Relaxed structures: Zn0.5625Cd0.4375S0.625Te0.375/Hg0.5625Mg0.4375S on Zn0.4375Mg0.5625Se(001)

Each layer is strained to the substrate's lattice, and an alloy is one quasirandom cell.

Bulk Zn0.5625Cd0.4375S0.625Te0.375, strained in its (001) plane (7 Cd, 10 S, 6 Te and 9 Zn atoms), relaxed in r2SCAN+rVV10:
32
Lattice="8.2152 0 0 0 8.2152 0 0 0 11.7188" pbc="T T T"
Zn 3.98 8.03 0.74
Zn 4.016 4.359 0.784
Zn 0.155 8.146 0.892
Cd 0.138 4.138 0.964
S 2.104 8.046 2.179
Te 6.13 8.174 2.246
S 2.242 4.302 2.354
Te 6.028 4.145 2.452
Cd 2.211 2.015 3.548
Zn 2.092 6.239 3.721
Zn 5.961 1.968 3.849
Zn 6.178 6.247 3.961
S 0.062 6.289 5.061
S 4.076 6.304 5.065
S 4.134 1.903 5.24
Te 8.165 1.984 5.212
Cd 4.136 4.159 6.426
Zn 4.122 8.136 6.513
Zn 8.196 8.018 6.64
Cd 8.165 4.341 6.679
S 2.101 8.111 7.741
S 2.12 4.166 7.934
S 6.092 8.011 7.878
S 6.061 4.267 8.095
Cd 2.094 1.978 9.163
Cd 6.097 1.974 9.264
Cd 2.234 6.201 9.413
Zn 5.959 6.197 9.43
Te 8.13 6.226 10.892
Te 0.04 1.957 11.003
S 4.183 6.187 11.023
Te 4.041 2.086 11.139

Bulk Hg0.5625Mg0.4375S, strained in its (001) plane (9 Hg, 7 Mg and 16 S atoms), relaxed in r2SCAN+rVV10:
32
Lattice="8.2152 0 0 0 8.2152 0 0 0 11.5228" pbc="T T T"
Mg 4.108 4.109 0.745
Hg 4.125 8.168 0.748
Hg 8.164 4.143 0.801
Hg 8.198 8.206 0.774
S 2.115 4.22 2.15
S 6.054 4.095 2.233
S 2.059 8.177 2.264
S 6.159 8.182 2.327
Hg 2.074 2.133 3.64
Mg 6.161 2.055 3.583
Mg 6.157 6.109 3.627
Mg 2.054 6.159 3.637
S 8.134 2.128 5.031
S 4.107 6.053 4.971
S 8.212 6.052 4.961
S 4.21 2.123 5.055
Hg 4.13 8.167 6.399
Hg 8.181 8.176 6.402
Mg 4.136 4.112 6.472
Mg 8.213 4.11 6.462
S 2.064 4.103 7.768
S 6.174 4.227 7.836
S 2.053 8.207 7.885
S 6.155 8.174 7.972
Hg 2.063 2.082 9.342
Hg 6.14 2.138 9.311
Mg 6.162 6.162 9.342
Hg 2.08 6.123 9.367
S 8.206 2.072 10.827
S 4.198 6.069 10.802
S 8.153 6.168 10.751
S 4.107 2.102 10.879

A superlattice of the two layers (9 Cd, 13 Hg, 11 Mg, 39 S, 9 Te and 15 Zn atoms), relaxed in r2SCAN:
96
Lattice="8.2152 0 0 0 8.2152 0 0 0 34.8792" pbc="T T T"
Zn 0.139 8.186 0.682
Zn 3.954 8.157 0.717
Cd 0.108 4.13 0.783
Zn 3.963 4.185 0.776
S 2.044 8.096 2.085
Te 6.151 8.19 2.141
S 2.162 4.255 2.275
Te 6.041 4.13 2.355
Cd 2.152 2.006 3.528
Zn 2.081 6.244 3.589
Zn 5.969 1.967 3.77
Zn 6.175 6.247 3.854
S 0.053 6.291 4.978
S 4.065 6.296 4.964
S 4.131 1.907 5.159
Te 8.13 1.989 5.197
Cd 4.13 4.165 6.376
Zn 4.116 8.13 6.429
Cd 8.166 4.365 6.636
Zn 8.191 8.008 6.584
S 2.103 8.101 7.685
S 6.081 8.001 7.823
S 2.119 4.159 7.904
S 6.058 4.27 8.056
Cd 2.096 1.959 9.136
Cd 6.107 1.964 9.224
Cd 2.217 6.205 9.384
Zn 5.959 6.2 9.399
Te 8.121 6.249 10.887
Te 0.043 1.916 10.989
S 4.182 6.195 10.99
Te 4.056 2.063 11.11
Zn 4.027 4.354 12.449
Zn 4.016 8.019 12.464
Cd 0.143 4.121 12.628
Zn 0.148 8.14 12.668
S 2.138 8.025 13.921
S 2.255 4.305 14.001
Te 6.118 8.168 14.05
Te 6.034 4.15 14.121
Cd 2.298 2.039 15.212
Zn 2.127 6.182 15.452
Zn 5.913 2.027 15.595
Zn 6.19 6.184 15.729
Te 8.21 2.035 16.815
S 0.103 6.175 16.771
S 4.086 6.125 16.872
S 4.113 2.086 17.02
Mg 4.13 4.155 18.368
Hg 0.039 4.216 18.487
Hg 0.058 8.089 18.519
Hg 4.113 8.141 18.45
S 6.08 4.149 19.882
S 2.191 4.254 19.871
S 2.103 8.159 20.043
S 6.17 8.18 20.016
Mg 6.177 2.091 21.246
Mg 6.152 6.124 21.335
Hg 2.086 2.161 21.352
Mg 2.091 6.146 21.405
S 8.134 2.143 22.732
S 4.138 6.059 22.731
S 8.214 6.053 22.679
S 4.242 2.141 22.762
Hg 4.142 8.2 24.133
Hg 8.192 8.188 24.111
Mg 4.141 4.11 24.211
Mg 8.205 4.116 24.188
S 2.058 4.099 25.501
S 6.179 4.22 25.571
S 2.057 8.212 25.631
S 6.173 8.163 25.711
Hg 6.149 2.127 27.044
Hg 2.051 2.088 27.105
Hg 2.052 6.117 27.116
Mg 6.159 6.145 27.083
S 4.199 6.042 28.544
S 8.128 6.148 28.526
S 4.119 2.133 28.626
S 8.191 2.077 28.599
Hg 4.147 8.169 29.96
Mg 4.131 4.114 30.061
Hg 8.11 4.13 30.127
Hg 8.133 8.201 30.07
S 2.109 4.206 31.434
S 2.065 8.151 31.456
S 6.104 0.011 31.643
S 6.034 4.099 31.636
Hg 2.114 2.078 32.848
Mg 2.051 6.174 32.868
Mg 6.107 2.048 33.011
Mg 6.112 6.17 32.971
S 0.021 6.249 34.219
S 8.206 1.956 34.311
S 4.031 6.15 34.31
S 4.094 2.08 34.475
